Relaxed structures from a DFT study of an O vacancy holding one H in amorphous In-Ga-Zn oxide (In:Ga:Zn = 2:3:1)

They can include metastable forms and reference structures, such as a clean host or a free molecule. Learned potentials proposed many of the starting structures, and made any amorphous part.

A periodic cell (Ga36HIn24O101Zn12, charge +1), relaxed in r2SCAN:
174
Lattice="12.9819 0 0 0 12.9819 0 0 0 12.9819" pbc="T T T"
O 0.394 9.492 0.239
Ga 8.54 4.758 0.293
Ga 2.867 3.298 0.56
O 2.286 12.085 0.61
O 6.924 3.935 0.748
O 3.506 8.919 0.77
O 7.04 10.809 0.922
O 12.758 2.525 1.039
Ga 4.819 7.563 1.032
O 6.579 7.933 0.952
Ga 8.866 10.62 0.964
In 1.091 0.832 1.057
Ga 0.319 6.22 1.06
O 11.674 7.191 1.062
O 10.012 4.288 1.301
O 1.544 4.553 1.327
In 11.427 9.256 1.271
In 6.769 12.869 1.307
O 9.281 8.838 1.426
In 3.884 10.924 1.405
O 4.09 4.213 1.673
Zn 1.705 8.953 1.773
O 10.339 1.122 1.9
O 2.795 1.857 1.907
Ga 5.798 3.949 2.247
O 1.505 7.109 2.226
O 4.866 12.575 2.192
Ga 2.856 5.556 2.278
Ga 7.878 7.946 2.28
Ga 9.922 2.839 2.438
Ga 12.942 3.549 2.52
In 10.503 6.221 2.51
O 8.391 6.188 2.614
O 4.237 6.77 2.551
O 9.796 11.184 2.565
O 12.511 5.373 2.71
Ga 4.193 1.161 2.889
O 12.686 9.864 2.943
O 7.966 0.321 3.04
O 5.738 2.214 2.997
O 2.505 10.356 3.041
H 4.966 9.965 3.056
O 0.793 12.974 3.07
Ga 9.787 12.896 3.167
O 8.369 3.127 3.461
Ga 0.928 11.192 3.482
O 11.345 3.125 3.596
O 6.146 5.01 3.677
O 7.844 8.921 3.839
O 1.009 2.885 3.937
O 10.795 7.984 3.895
Zn 0.68 6.584 3.978
Ga 7.183 1.646 4.081
Ga 7.981 4.904 4.119
Zn 9.439 9.962 4.051
O 2.432 5.425 4.176
Ga 1.535 1.161 4.316
Ga 4.056 9.862 4.375
O 3.373 1.033 4.562
O 9.881 5.42 4.579
In 4.527 6.404 4.559
Ga 12.13 9.121 4.615
O 10.639 0.135 4.799
O 6.023 0.255 4.865
O 3.435 8.206 4.865
Ga 11.195 4.215 5.069
Ga 1.46 4.192 5.156
O 0.349 7.912 5.324
O 0.611 10.925 5.306
O 6.237 7.314 5.42
O 10.898 10.272 5.399
Zn 9.966 7.192 5.493
O 5.704 10.141 5.529
O 12.795 5.064 5.554
Ga 7.196 8.884 5.608
Zn 12.073 12.111 5.736
O 8.198 10.787 5.792
Ga 6.675 11.793 5.774
O 0.879 0.476 5.911
O 7.825 1.894 5.869
O 7.547 4.685 6.009
O 3.187 10.667 5.982
In 9.759 1.332 6.223
In 4.713 0.994 6.332
O 4.635 5.361 6.391
In 2.122 8.567 6.385
O 10.59 3.218 6.493
Ga 1.911 11.955 6.483
O 2.174 3.418 6.593
Ga 6.392 5.969 6.635
O 8.619 8.091 6.596
Ga 7.267 3.173 7.125
O 10.909 7.166 7.243
In 9.79 10.778 7.159
O 1.881 6.439 7.342
O 3.071 0.361 7.43
In 12.783 6.45 7.4
O 5.81 12.279 7.369
O 5.512 2.554 7.469
In 4.753 10.272 7.516
O 9.52 12.843 7.626
In 1.466 1.827 7.745
In 3.262 4.876 7.819
O 11.777 11.446 7.839
O 12.367 1.544 7.861
O 3.71 8.491 8.009
O 0.751 8.844 7.997
Ga 11.46 3.144 8.135
O 6.449 9.227 8.22
Ga 9.445 7.711 8.254
O 1.495 11.591 8.26
O 6.614 6.333 8.353
O 12.387 4.63 8.531
O 8.087 3.536 8.687
Ga 0.14 10.439 8.678
O 9.528 9.548 8.876
In 11.107 0.211 8.982
O 2.947 3.289 9.106
In 2.21 7.605 9.202
O 10.392 2.213 9.286
Zn 4.786 2.551 9.312
O 4.141 11.218 9.274
Zn 5.718 12.517 9.341
Ga 2.759 12.655 9.32
In 5.398 7.697 9.367
Zn 7.551 9.859 9.587
O 1.614 1.146 9.723
O 3.766 6.152 9.676
O 9.163 6.597 9.699
O 0.304 6.804 9.75
In 7.48 5.142 9.83
O 4.421 0.777 10.126
Ga 12.783 5.112 10.322
O 7.07 11.635 10.38
O 5.66 3.866 10.523
O 12.579 10.283 10.479
O 10.084 12.246 10.608
Ga 9.295 2.61 10.657
O 7.821 1.461 10.767
Ga 2.107 2.743 10.752
O 2.282 8.9 10.898
In 10.24 10.061 10.941
Ga 3.734 10.281 10.893
O 0.481 3.59 11.05
O 6.255 6.432 11.02
O 5.173 9.089 10.951
O 2.423 11.745 10.975
Ga 8.313 12.732 11.12
Ga 4.528 5.305 11.262
Ga 10.143 6.532 11.323
O 11.311 5.117 11.427
O 10.978 8.163 11.357
In 0.046 8.274 11.385
O 8.137 9.355 11.411
O 8.386 3.996 11.503
O 3.311 3.945 11.823
O 10.477 2.075 12.01
In 6.55 2.688 11.994
Zn 7.378 7.63 12.116
Zn 6.409 10.32 12.066
In 3.811 0.226 12.184
In 0.8 11.273 12.155
Zn 11.984 3.219 12.336
Zn 2.709 7.62 12.318
O 2.322 1.734 12.384
O 0.984 6.696 12.389
O 4.654 11.255 12.366
O 8.859 6.441 12.642
O 4.121 6.434 12.722
O 12.646 12.828 12.834
In 10.655 0.223 12.949
O 5.638 1.127 12.962
O 10.515 10.745 12.966
O 8.58 12.691 12.97

A periodic cell (Ga36HIn24O101Zn12, charge +1), relaxed in HSE06:
174
Lattice="12.9819 0 0 0 12.9819 0 0 0 12.9819" pbc="T T T"
O 0.396 9.504 0.236
Ga 8.547 4.751 0.277
Ga 2.868 3.307 0.56
O 2.285 12.095 0.595
O 6.934 3.924 0.742
O 3.523 8.927 0.785
O 7.054 10.822 0.897
O 12.785 2.525 1.04
Ga 4.821 7.561 1.043
O 6.583 7.923 0.968
Ga 8.876 10.624 0.959
In 1.108 0.834 1.052
Ga 0.319 6.238 1.074
O 11.674 7.204 1.089
O 10 4.296 1.307
O 1.548 4.56 1.331
In 11.434 9.259 1.267
In 6.767 12.859 1.294
In 3.864 10.941 1.403
O 9.289 8.852 1.452
O 4.092 4.215 1.672
Zn 1.719 8.95 1.768
O 10.331 1.139 1.899
O 2.801 1.861 1.898
Ga 5.801 3.95 2.241
O 1.507 7.111 2.235
O 4.864 12.583 2.174
Ga 2.853 5.548 2.291
Ga 7.886 7.949 2.287
Ga 9.92 2.854 2.443
Ga 12.953 3.553 2.518
In 10.509 6.223 2.525
O 8.414 6.205 2.64
O 4.227 6.766 2.557
O 9.774 11.203 2.565
O 12.512 5.372 2.704
Ga 4.194 1.165 2.883
O 12.651 9.886 2.948
O 7.953 0.341 3.011
O 5.728 2.226 3.011
O 2.486 10.36 3.027
H 4.95 10.017 3.079
O 0.812 12.978 3.062
Ga 9.77 12.911 3.156
O 8.367 3.13 3.459
Ga 0.914 11.195 3.474
O 11.354 3.132 3.585
O 6.153 5.024 3.655
O 7.842 8.917 3.848
O 1.014 2.885 3.938
O 10.799 7.967 3.914
Zn 0.686 6.587 3.986
Zn 9.431 9.968 4.043
Ga 7.174 1.644 4.073
Ga 7.978 4.903 4.115
O 2.425 5.417 4.181
Ga 1.543 1.161 4.314
Ga 4.041 9.865 4.394
O 3.38 1.035 4.555
O 9.884 5.399 4.591
In 4.526 6.413 4.558
Ga 12.118 9.119 4.612
O 10.615 0.144 4.788
O 6.042 0.239 4.88
O 3.429 8.207 4.876
Ga 11.202 4.202 5.067
Ga 1.454 4.188 5.161
O 0.359 7.936 5.314
O 0.606 10.959 5.296
O 6.221 7.312 5.428
O 10.889 10.27 5.4
Zn 9.968 7.171 5.504
O 5.699 10.123 5.546
O 12.792 5.064 5.555
Ga 7.198 8.87 5.612
Zn 12.054 12.11 5.725
O 8.19 10.763 5.818
Ga 6.668 11.765 5.786
O 0.887 0.495 5.912
O 7.825 1.91 5.851
O 7.518 4.687 5.996
O 3.176 10.662 5.991
In 9.737 1.33 6.21
In 4.716 0.967 6.326
O 4.613 5.366 6.383
In 2.118 8.555 6.395
O 10.628 3.175 6.482
Ga 1.901 11.957 6.483
O 2.133 3.435 6.624
Ga 6.373 5.968 6.636
O 8.604 8.049 6.604
Ga 7.243 3.176 7.106
O 10.928 7.182 7.25
In 9.795 10.772 7.159
O 3.074 0.355 7.418
O 5.506 2.526 7.448
O 1.863 6.442 7.356
In 12.776 6.426 7.412
O 5.801 12.256 7.369
In 4.745 10.254 7.524
O 9.53 12.835 7.595
In 1.471 1.811 7.737
In 3.251 4.892 7.818
O 11.767 11.439 7.849
O 12.387 1.536 7.923
O 3.699 8.485 8.008
O 0.772 8.863 8.006
Ga 11.459 3.124 8.142
O 6.427 9.217 8.245
Ga 9.454 7.709 8.251
O 1.476 11.62 8.26
O 6.564 6.306 8.359
O 12.35 4.632 8.538
O 8.046 3.544 8.668
Ga 0.143 10.448 8.684
O 9.524 9.545 8.864
In 11.085 0.204 8.969
O 2.983 3.324 9.113
In 2.206 7.616 9.206
O 10.355 2.202 9.261
Zn 4.798 2.551 9.303
O 4.126 11.211 9.269
Zn 5.714 12.496 9.341
Ga 2.761 12.656 9.319
In 5.39 7.692 9.379
Zn 7.556 9.86 9.586
O 1.661 1.173 9.71
O 3.759 6.169 9.684
O 9.159 6.588 9.684
In 7.472 5.136 9.821
O 0.316 6.801 9.757
O 4.434 0.769 10.124
Ga 12.778 5.115 10.317
O 7.077 11.638 10.387
O 5.664 3.856 10.548
O 12.589 10.278 10.483
O 10.082 12.221 10.581
Ga 9.315 2.597 10.674
Ga 2.133 2.763 10.745
O 7.848 1.455 10.796
O 2.285 8.896 10.9
O 5.167 9.096 10.948
In 10.238 10.047 10.943
Ga 3.726 10.282 10.893
O 0.5 3.602 11.032
O 6.26 6.426 11.011
O 2.412 11.743 10.97
Ga 8.331 12.72 11.123
Ga 4.53 5.308 11.26
Ga 10.142 6.528 11.305
O 10.988 8.154 11.326
O 11.316 5.123 11.422
In 0.049 8.28 11.386
O 8.145 9.351 11.406
O 8.399 3.986 11.494
O 3.307 3.962 11.83
O 10.525 2.058 11.987
In 6.565 2.681 11.995
Zn 7.377 7.625 12.121
Zn 6.401 10.329 12.053
In 3.82 0.23 12.168
In 0.797 11.278 12.155
Zn 12.029 3.204 12.325
Zn 2.716 7.621 12.323
O 2.345 1.74 12.378
O 0.978 6.723 12.41
O 4.635 11.26 12.365
O 8.862 6.431 12.625
O 4.139 6.448 12.717
O 5.659 1.115 12.947
O 12.646 12.819 12.856
In 10.667 0.237 12.967
O 10.52 10.722 12.961
O 8.614 12.683 12.968

A periodic cell (Ga36In24O102Zn12), relaxed in r2SCAN:
174
Lattice="12.9819 0 0 0 12.9819 0 0 0 12.9819" pbc="T T T"
O 0.361 9.509 0.221
Ga 8.569 4.779 0.302
Ga 2.889 3.287 0.574
O 3.333 8.965 0.629
O 2.32 12.08 0.632
O 6.968 3.933 0.759
O 7.102 10.844 0.848
O 6.595 7.894 0.945
O 12.788 2.53 1.048
Ga 8.892 10.597 0.977
In 1.117 0.824 1.075
Ga 0.345 6.24 1.063
O 11.695 7.204 1.065
O 10.052 4.291 1.29
O 1.569 4.556 1.332
Ga 4.793 7.931 1.322
In 11.448 9.268 1.268
In 6.8 12.884 1.293
In 3.968 10.9 1.409
O 9.309 8.832 1.474
O 4.116 4.182 1.68
Zn 1.681 9.003 1.751
O 10.365 1.121 1.902
O 2.805 1.855 1.932
Ga 5.829 3.981 2.244
Ga 2.913 5.58 2.215
O 1.543 7.134 2.21
O 4.906 12.605 2.188
Ga 7.852 7.937 2.28
Ga 9.964 2.844 2.432
Ga 0.011 3.572 2.518
In 10.535 6.241 2.518
O 8.425 6.179 2.604
O 4.282 6.725 2.589
O 5.027 9.481 2.614
O 9.832 11.181 2.564
O 12.547 5.394 2.717
Ga 4.228 1.175 2.899
O 12.763 9.857 2.926
O 7.987 0.322 3.047
O 5.767 2.241 2.997
O 2.58 10.374 3.11
O 0.819 12.965 3.089
Ga 9.805 12.893 3.169
O 8.42 3.129 3.47
Ga 0.994 11.192 3.516
O 11.384 3.14 3.587
O 6.187 5.005 3.696
O 10.852 8.026 3.901
O 7.917 8.851 3.874
O 1.023 2.879 3.954
Zn 0.767 6.619 3.973
Zn 9.537 9.838 3.969
Ga 7.204 1.663 4.074
Ga 8.022 4.909 4.116
O 2.449 5.405 4.154
Ga 4.136 9.68 4.209
Ga 1.562 1.159 4.327
O 3.398 1.057 4.574
O 9.924 5.438 4.576
In 4.518 6.36 4.59
Ga 12.204 9.176 4.646
O 10.644 0.151 4.803
O 6.031 0.29 4.86
O 3.405 8.146 4.883
Ga 11.231 4.222 5.062
Ga 1.487 4.195 5.162
O 0.373 7.908 5.34
O 0.562 10.879 5.309
O 6.196 7.358 5.448
O 5.634 10.156 5.397
O 10.883 10.279 5.386
Zn 10.001 7.217 5.487
O 12.823 5.057 5.572
Ga 7.202 8.906 5.614
Ga 6.622 11.778 5.718
Zn 12.079 12.131 5.741
O 8.117 10.739 5.845
O 0.889 0.443 5.907
O 7.825 1.927 5.868
O 7.586 4.716 6.013
O 3.117 10.627 6.065
In 9.752 1.351 6.219
In 4.718 1.011 6.343
O 4.684 5.331 6.42
In 2.129 8.626 6.394
O 10.619 3.22 6.483
Ga 1.915 11.955 6.536
O 2.203 3.422 6.605
Ga 6.434 6.007 6.634
O 8.617 8.041 6.594
Ga 7.266 3.203 7.125
In 9.773 10.781 7.133
O 10.94 7.18 7.24
O 5.777 12.263 7.332
O 3.073 0.379 7.448
O 1.903 6.434 7.355
In 12.809 6.449 7.394
O 5.527 2.555 7.494
In 4.726 10.272 7.476
O 9.521 12.848 7.605
In 1.493 1.85 7.78
In 3.292 4.889 7.848
O 11.766 11.442 7.828
O 12.398 1.547 7.871
O 3.731 8.473 8.014
O 0.762 8.864 8.011
Ga 11.48 3.146 8.13
O 6.448 9.249 8.146
Ga 9.46 7.7 8.244
O 1.449 11.652 8.309
O 6.642 6.355 8.357
O 12.402 4.629 8.538
O 8.091 3.564 8.683
Ga 0.13 10.448 8.692
O 9.532 9.546 8.852
In 11.111 0.209 8.966
O 2.965 3.292 9.119
O 10.382 2.211 9.25
In 2.223 7.601 9.203
In 5.399 7.705 9.343
O 4.126 11.213 9.262
Zn 5.707 12.493 9.319
Ga 2.768 12.669 9.347
Zn 4.812 2.567 9.35
Zn 7.547 9.85 9.54
O 3.777 6.16 9.712
O 9.186 6.587 9.688
O 0.305 6.81 9.74
O 1.633 1.167 9.758
In 7.478 5.152 9.844
O 4.438 0.773 10.128
Ga 12.795 5.126 10.331
O 7.099 11.645 10.335
O 12.574 10.3 10.486
Ga 9.318 2.623 10.648
O 5.665 3.89 10.563
O 10.092 12.25 10.593
O 7.833 1.487 10.728
Ga 2.135 2.77 10.777
O 2.286 8.888 10.885
O 5.208 9.117 10.9
In 10.233 10.057 10.927
Ga 3.738 10.268 10.898
O 6.258 6.449 11.007
O 2.44 11.747 10.994
O 0.5 3.606 11.06
Ga 8.321 12.757 11.095
Ga 10.152 6.543 11.318
O 10.997 8.169 11.349
O 11.316 5.121 11.426
Ga 4.548 5.379 11.369
In 0.072 8.285 11.378
O 8.143 9.336 11.363
O 8.415 4.005 11.507
O 3.316 3.981 11.851
O 10.521 2.079 11.979
In 6.582 2.699 11.999
Zn 6.445 10.336 12.016
Zn 7.333 7.625 12.138
In 3.837 0.217 12.202
In 0.823 11.28 12.169
Zn 2.757 7.562 12.316
O 4.691 11.256 12.345
O 2.355 1.739 12.399
Zn 12.007 3.236 12.351
O 0.985 6.684 12.375
O 8.867 6.456 12.632
O 4.198 6.497 12.85
In 10.666 0.233 12.939
O 8.588 12.792 12.939
O 12.659 12.826 12.859
O 5.658 1.141 12.954
O 10.502 10.751 12.955

A periodic cell (Ga36HIn24O101Zn12, net moment 1 μB), relaxed in r2SCAN:
174
Lattice="12.9819 0 0 0 12.9819 0 0 0 12.9819" pbc="T T T"
O 0.345 9.368 0.043
Ga 8.614 4.749 0.289
Ga 3.386 2.805 0.456
O 7.059 3.888 0.846
Ga 8.971 10.686 0.791
O 3.587 9.091 0.878
Ga 0.329 6.077 0.958
O 11.685 7.089 1.047
O 7.095 10.652 0.994
O 1.694 11.654 1.043
In 0.994 0.855 1.068
O 12.682 2.55 1.101
O 6.531 7.877 1.06
In 11.466 9.13 1.171
O 10.079 4.309 1.316
O 1.548 4.563 1.305
In 3.704 11.173 1.322
Ga 3.099 5.655 1.392
O 9.344 8.888 1.415
O 4.222 4.114 1.498
Zn 1.628 8.977 1.47
O 1.636 7.126 1.846
O 10.271 1.161 1.898
O 2.88 1.65 1.904
Ga 4.935 8.223 1.888
Ga 7.963 7.947 2.226
Ga 5.865 3.95 2.277
O 4.941 12.518 2.256
Ga 10.003 2.882 2.49
Ga 0.162 3.651 2.491
O 4.259 6.66 2.47
O 9.815 11.239 2.485
In 10.615 6.185 2.6
O 8.489 6.238 2.696
O 12.931 9.811 2.735
In 6.811 11.718 2.741
O 12.624 5.441 2.812
Ga 4.287 1.118 2.978
H 5.148 9.331 3.046
O 0.716 0.102 3.094
O 5.754 2.258 3.133
O 2.868 10.614 3.231
Ga 1.098 11.275 3.188
Ga 9.914 12.908 3.199
O 8.108 0.258 3.433
O 8.443 3.157 3.545
O 11.422 3.178 3.619
O 6.195 5.022 3.699
Zn 1.045 6.714 3.711
O 7.843 9.059 3.731
O 10.876 8.09 3.842
Zn 9.65 9.779 3.803
O 1.092 2.934 3.951
Ga 7.23 1.722 4.16
Ga 8.034 4.949 4.174
Ga 1.534 1.203 4.342
O 2.409 5.506 4.366
In 4.421 6.255 4.499
Ga 12.345 9.26 4.516
Ga 3.963 9.87 4.534
O 3.37 0.995 4.598
O 9.943 5.449 4.649
O 10.758 0.231 4.798
O 3.431 8.153 4.828
O 5.993 0.254 4.903
Ga 11.201 4.166 5.139
O 0.452 7.919 5.11
O 0.628 10.93 5.065
Ga 1.426 4.26 5.215
O 10.944 10.309 5.264
O 6.194 7.36 5.353
O 5.616 10.18 5.44
Zn 10.138 7.255 5.489
Ga 7.233 8.889 5.506
Zn 12.136 12.128 5.609
O 12.748 4.93 5.781
Ga 6.652 11.797 5.843
O 0.861 0.452 5.914
O 8.072 10.669 5.922
O 7.782 1.922 5.968
O 7.558 4.729 6.066
O 3.092 10.556 6.142
In 9.733 1.317 6.222
In 4.665 1.039 6.367
O 4.647 5.368 6.403
In 2.099 8.365 6.371
O 8.636 8.044 6.526
Ga 1.866 11.921 6.46
O 10.532 3.197 6.565
O 2.213 3.341 6.56
Ga 6.376 6.045 6.601
In 9.821 10.692 7.059
Ga 7.248 3.227 7.192
O 10.954 7.206 7.276
O 3.025 0.33 7.426
O 1.846 6.37 7.358
O 5.733 12.249 7.385
O 5.475 2.602 7.503
In 12.724 6.242 7.546
In 4.701 10.231 7.55
O 9.481 12.748 7.526
In 1.426 1.832 7.752
In 3.248 4.812 7.785
O 11.762 11.37 7.758
O 12.34 1.514 7.903
O 3.726 8.412 8.047
O 0.789 8.815 7.971
Ga 11.412 3.099 8.227
Ga 9.416 7.675 8.219
O 1.418 11.591 8.248
O 6.589 6.353 8.34
O 6.373 9.264 8.357
Ga 0.106 10.376 8.62
O 12.338 4.54 8.729
O 7.996 3.53 8.821
O 9.491 9.512 8.844
In 11.054 0.127 8.905
O 2.842 3.273 9.129
O 10.237 2.088 9.214
In 2.184 7.549 9.21
Zn 4.719 2.625 9.338
O 4.052 11.221 9.297
Zn 5.727 12.488 9.308
Ga 2.667 12.62 9.278
In 5.358 7.678 9.382
Zn 7.599 9.859 9.632
O 1.568 1.093 9.722
O 3.713 6.087 9.665
O 9.087 6.607 9.685
O 0.266 6.76 9.662
In 7.38 5.209 9.897
O 4.436 0.784 9.972
O 12.555 10.235 10.411
O 6.989 11.618 10.443
O 10.018 12.158 10.481
Ga 9.14 2.622 10.553
O 5.582 3.923 10.572
Ga 12.804 5.152 10.615
Ga 1.938 2.652 10.8
O 7.711 1.412 10.902
O 2.297 8.828 10.933
In 10.299 10.009 10.875
Ga 3.59 10.344 10.878
O 6.155 6.542 11.046
O 0.321 3.446 11.096
O 4.987 9.082 11.1
O 2.319 11.765 11.075
Ga 8.312 12.679 11.137
Ga 4.262 5.168 11.243
Ga 10.086 6.514 11.301
In 0.105 8.131 11.341
O 10.996 8.098 11.301
O 11.105 5.001 11.375
O 8.302 4.011 11.506
O 8.084 9.382 11.489
O 3.176 3.74 11.801
In 3.904 0.311 11.928
O 10.31 2.118 11.971
In 6.532 2.759 12.084
O 0.579 6.239 12.12
Zn 6.379 10.415 12.135
In 0.564 11.264 12.121
Zn 7.281 7.649 12.198
Zn 3.687 8.011 12.173
O 2.237 1.49 12.386
Zn 11.826 3.223 12.405
O 4.581 11.369 12.355
O 8.797 6.456 12.638
O 3.77 6.24 12.693
O 12.581 12.958 12.707
In 10.604 0.328 12.946
O 10.688 10.64 12.877
O 8.71 12.447 12.921
O 4.988 1.752 12.967

A periodic cell (Ga36HIn24O101Zn12, net moment 1 μB), relaxed in HSE06:
174
Lattice="12.9819 0 0 0 12.9819 0 0 0 12.9819" pbc="T T T"
O 0.336 9.38 0.04
Ga 8.622 4.752 0.282
Ga 3.43 2.784 0.437
O 7.067 3.887 0.834
Ga 8.985 10.699 0.802
O 3.605 9.097 0.883
Ga 0.331 6.117 0.978
O 7.118 10.697 0.967
O 1.715 11.647 1.029
In 1.024 0.854 1.061
O 12.722 2.551 1.103
O 11.681 7.115 1.074
O 6.536 7.887 1.077
In 11.467 9.144 1.183
O 10.074 4.316 1.318
O 1.54 4.607 1.319
In 3.71 11.172 1.325
Ga 3.11 5.644 1.377
O 4.237 4.108 1.48
O 9.348 8.905 1.463
Zn 1.635 9.001 1.458
O 10.273 1.185 1.908
O 2.893 1.663 1.889
O 1.629 7.162 1.859
Ga 4.933 8.209 1.898
Ga 7.969 7.937 2.239
O 4.922 12.532 2.241
Ga 5.874 3.949 2.269
Ga 10 2.904 2.499
Ga 0.175 3.667 2.488
O 4.242 6.652 2.478
O 9.842 11.252 2.481
In 10.619 6.193 2.611
O 8.505 6.23 2.694
O 12.907 9.84 2.744
In 6.778 11.698 2.75
O 12.615 5.449 2.812
Ga 4.287 1.127 2.975
O 0.763 0.104 3.084
O 5.753 2.263 3.13
H 5.154 9.319 3.058
O 2.862 10.598 3.23
Ga 1.101 11.276 3.2
Ga 9.888 12.919 3.187
O 8.09 0.27 3.394
O 8.436 3.164 3.536
O 11.422 3.193 3.617
O 6.196 5.032 3.681
Zn 1.059 6.728 3.716
O 7.866 8.996 3.77
Zn 9.643 9.776 3.785
O 10.878 8.085 3.864
O 1.088 2.942 3.956
Ga 7.228 1.716 4.148
Ga 8.028 4.946 4.17
Ga 1.543 1.214 4.342
O 2.397 5.505 4.39
In 4.404 6.251 4.507
Ga 12.328 9.262 4.513
Ga 3.943 9.852 4.547
O 3.378 1.023 4.597
O 9.935 5.44 4.655
O 10.741 0.241 4.78
O 6.002 0.259 4.923
O 3.415 8.141 4.851
Ga 11.2 4.169 5.139
O 0.465 7.955 5.102
O 0.624 10.957 5.068
Ga 1.405 4.263 5.226
O 10.935 10.314 5.268
O 6.161 7.347 5.378
Zn 10.131 7.241 5.502
Ga 7.23 8.854 5.524
O 5.591 10.144 5.458
Zn 12.117 12.132 5.588
O 12.734 4.944 5.787
Ga 6.627 11.755 5.813
O 0.864 0.467 5.909
O 7.801 1.937 5.944
O 8.048 10.631 5.963
O 7.531 4.721 6.055
O 3.076 10.55 6.149
In 9.728 1.322 6.199
In 4.672 1.01 6.369
O 4.62 5.341 6.397
In 2.085 8.36 6.387
O 8.617 7.989 6.544
Ga 1.85 11.917 6.456
O 10.565 3.168 6.558
O 2.153 3.361 6.601
Ga 6.348 6.023 6.606
In 9.815 10.697 7.056
Ga 7.242 3.218 7.179
O 10.97 7.215 7.284
O 3.024 0.322 7.409
O 1.824 6.379 7.377
O 5.723 12.213 7.368
O 5.489 2.561 7.489
O 9.493 12.752 7.487
In 12.712 6.221 7.571
In 4.689 10.21 7.55
In 1.419 1.806 7.737
In 3.223 4.83 7.789
O 11.744 11.361 7.774
O 12.347 1.504 7.95
O 0.806 8.839 7.991
O 3.713 8.405 8.053
Ga 11.412 3.086 8.234
Ga 9.428 7.672 8.219
O 1.393 11.62 8.243
O 6.529 6.315 8.347
O 6.345 9.252 8.382
Ga 0.102 10.389 8.632
O 12.307 4.541 8.743
O 7.974 3.532 8.806
O 9.485 9.509 8.828
In 11.028 0.122 8.887
O 2.889 3.305 9.139
O 10.22 2.084 9.205
In 2.177 7.563 9.219
Zn 4.741 2.62 9.326
O 4.037 11.212 9.287
Zn 5.727 12.462 9.289
Ga 2.669 12.618 9.266
In 5.346 7.669 9.39
Zn 7.596 9.861 9.624
O 1.614 1.12 9.704
O 3.7 6.104 9.678
O 9.078 6.591 9.667
O 0.277 6.76 9.672
In 7.373 5.201 9.886
O 4.454 0.771 9.962
O 12.558 10.241 10.421
O 7 11.63 10.446
O 10.006 12.129 10.436
Ga 9.164 2.619 10.571
O 5.591 3.919 10.587
Ga 12.809 5.17 10.629
Ga 1.969 2.671 10.787
O 7.746 1.415 10.934
O 2.291 8.831 10.94
In 10.289 9.997 10.871
Ga 3.582 10.344 10.874
O 6.158 6.538 11.038
O 0.359 3.474 11.09
O 4.977 9.084 11.098
O 2.309 11.763 11.058
Ga 8.335 12.674 11.138
Ga 4.268 5.168 11.237
O 10.995 8.086 11.238
Ga 10.079 6.507 11.278
In 0.091 8.142 11.344
O 11.116 5.011 11.38
O 8.317 4.011 11.498
O 8.082 9.373 11.47
O 3.19 3.741 11.81
In 3.913 0.306 11.904
O 10.366 2.121 11.952
In 6.55 2.762 12.079
O 0.557 6.268 12.138
Zn 6.381 10.429 12.126
In 0.572 11.265 12.12
Zn 7.279 7.643 12.201
Zn 3.684 8.015 12.175
O 2.261 1.481 12.373
Zn 11.877 3.227 12.4
O 4.561 11.373 12.35
O 8.802 6.452 12.623
O 3.776 6.241 12.689
O 12.581 12.931 12.753
O 5.009 1.739 12.93
O 10.672 10.591 12.864
O 8.773 12.458 12.908
In 10.625 0.374 12.977
